Relaxed point defects in AgCa3Pd12 (Im-3m)

Each is one defect in a periodic cell, named by the atoms that it adds and removes. Nearby atoms may have rearranged, and its site needn't be the most stable one. Unless it was free, the lattice is the bulk crystal's, which may come from another functional.

One interstitial B atom (AgBCa3Pd12), relaxed in r2SCAN with the lattice free:
17
Lattice="4.075 4.0911 -4.0911 4.0911 4.075 4.0911 4.0911 -4.0911 -4.075" pbc="T T T"
Pd 8.127 1.967 -6.12
Pd 6.046 2.036 -4.115
Ca 8.127 4.039 -4.048
Pd 6.132 -0.119 -1.96
Pd 3.977 2.036 -2.046
B 6.089 1.993 -2.003
Pd 8.202 1.95 -1.96
Pd 10.207 4.031 -2.029
Pd 6.046 4.106 -2.046
Pd 8.127 6.111 -1.976
Pd 1.972 1.967 0.035
Ca 4.044 4.039 0.035
Ca 8.135 4.031 0.043
Pd 6.116 6.111 0.035
Ag 8.127 8.122 0.035
Pd 6.132 1.95 0.11
Pd 6.063 4.031 2.115
